Relaxed crystal structures

LaTaON2 (Fmmm), relaxed in r2SCAN+rVV10:
{"group": "Fmmm", "cell": {"a": 7.887, "b": 8.009, "c": 8.257}, "sites": [["La", "8i", 0, 0, 0.2462], ["Ta", "8e", 0.25, 0.25, 0], ["O", "8h", 0, 0.3109, 0], ["N", "8f", 0.25, 0.25, 0.25], ["N", "8g", 0.1897, 0, 0]]}

TlBa2TaO6 (Fm-3m), relaxed in r2SCAN+rVV10:
{"group": "Fm-3m", "cell": {"a": 8.402}, "sites": [["Ba", "8c", 0.25, 0.25, 0.25], ["Ta", "4a", 0, 0, 0], ["Tl", "4b", 0.5, 0.5, 0.5], ["O", "24e", 0.2355, 0, 0]]}

TlZn2TaO6 (R3), relaxed in r2SCAN+rVV10:
{"group": "R3", "cell": {"a": 5.325, "c": 14.197}, "sites": [["Ta", "3a", 0, 0, 0], ["Tl", "3a", 0, 0, 0.5068], ["Zn", "3a", 0, 0, 0.2804], ["Zn", "3a", 0, 0, 0.7854], ["O", "9b", 0.0147, 0.3311, 0.0605], ["O", "9b", 0.6073, 0.9609, 0.5668]]}

Hg2ScTaO6 (R-3), relaxed in r2SCAN+rVV10:
{"group": "R-3", "cell": {"a": 5.52, "c": 14.099}, "sites": [["Hg", "6c", 0, 0, 0.2472], ["Ta", "3a", 0, 0, 0], ["Sc", "3b", 0, 0, 0.5], ["O", "18f", 0.4079, 0.0116, 0.2518]]}

Na2BiTaO6 (R3), relaxed in r2SCAN+rVV10:
{"group": "R3", "cell": {"a": 5.557, "c": 13.765}, "sites": [["Na", "3a", 0, 0, 0.272], ["Na", "3a", 0, 0, 0.7746], ["Ta", "3a", 0, 0, 0.0136], ["Bi", "3a", 0, 0, 0.5136], ["O", "9b", 0.4201, 0.0141, 0.2617], ["O", "9b", 0.5823, 0.9941, 0.7578]]}

K2BiTaO6 (Fm-3m), relaxed in r2SCAN+rVV10:
{"group": "Fm-3m", "cell": {"a": 8.119}, "sites": [["K", "8c", 0.25, 0.25, 0.25], ["Ta", "4a", 0, 0, 0], ["Bi", "4b", 0.5, 0.5, 0.5], ["O", "24e", 0.2434, 0, 0]]}

MgTaO2N (P21/m), relaxed in r2SCAN+rVV10:
{"group": "P2_1/m", "cell": {"a": 5.664, "b": 3.042, "c": 6.578, "beta": 86.74}, "sites": [["N", "2e", 0.7815, 0.75, 0.0085], ["Ta", "2e", 0.1155, 0.75, 0.1919], ["Mg", "2e", 0.6112, 0.25, 0.2362], ["O", "2e", 0.4019, 0.75, 0.3242], ["O", "2e", 0.9418, 0.25, 0.3325]]}

Hg2GaTaO6 (R-3), relaxed in r2SCAN+rVV10:
{"group": "R-3", "cell": {"a": 5.416, "c": 13.679}, "sites": [["Hg", "6c", 0, 0, 0.2473], ["Ta", "3a", 0, 0, 0], ["Ga", "3b", 0, 0, 0.5], ["O", "18f", 0.4124, -0.0003, 0.2497]]}

Hg2AlTaO6 (R-3), relaxed in r2SCAN+rVV10:
{"group": "R-3", "cell": {"a": 5.355, "c": 13.516}, "sites": [["Hg", "6c", 0, 0, 0.2479], ["Ta", "3a", 0, 0, 0], ["Al", "3b", 0, 0, 0.5], ["O", "18f", 0.4164, 0.9932, 0.2484]]}

TlHg2TaO6 (R-3), relaxed in r2SCAN+rVV10:
{"group": "R-3", "cell": {"a": 5.668, "c": 14.244}, "sites": [["Hg", "6c", 0, 0, 0.2453], ["Ta", "3a", 0, 0, 0], ["Tl", "3b", 0, 0, 0.5], ["O", "18f", 0.4012, 0.0271, 0.2532]]}

Ag2TaSbO6 (R-3), relaxed in r2SCAN+rVV10:
{"group": "R-3", "cell": {"a": 5.489, "c": 13.612}, "sites": [["Ag", "6c", 0, 0, 0.2493], ["Ta", "3a", 0, 0, 0], ["Sb", "3b", 0, 0, 0.5], ["O", "18f", 0.4349, -0.0008, 0.2499]]}

Ag2BiTaO6 (R-3), relaxed in r2SCAN+rVV10:
{"group": "R-3", "cell": {"a": 5.594, "c": 13.909}, "sites": [["Ag", "6c", 0, 0, 0.251], ["Bi", "3a", 0, 0, 0], ["Ta", "3b", 0, 0, 0.5], ["O", "18f", 0.0104, 0.4208, 0.2478]]}

Ag2BiTaO6 (R3), relaxed in r2SCAN:
{"group": "R3", "cell": {"a": 5.549, "c": 15.94}, "sites": [["Ag", "3a", 0, 0, 0.36], ["Ag", "3a", 0, 0, 0.6285], ["Ta", "3a", 0, 0, 0.1504], ["Bi", "3a", 0, 0, 0.8424], ["O", "9b", 0.3013, 0.0397, 0.2362], ["O", "9b", 0.6643, 0.941, 0.7589]]}

Hg2InTaO6 (R-3), relaxed in r2SCAN+rVV10:
{"group": "R-3", "cell": {"a": 5.578, "c": 14.118}, "sites": [["Hg", "6c", 0, 0, 0.2464], ["Ta", "3a", 0, 0, 0], ["In", "3b", 0, 0, 0.5], ["O", "18f", 0.4051, 0.0171, 0.2523]]}

Hg2InTaO6 (R-3), relaxed in r2SCAN:
{"group": "R-3", "cell": {"a": 5.589, "c": 14.204}, "sites": [["Hg", "6c", 0, 0, 0.2464], ["Ta", "3a", 0, 0, 0], ["In", "3b", 0, 0, 0.5], ["O", "18f", 0.4054, 0.0174, 0.2525]]}
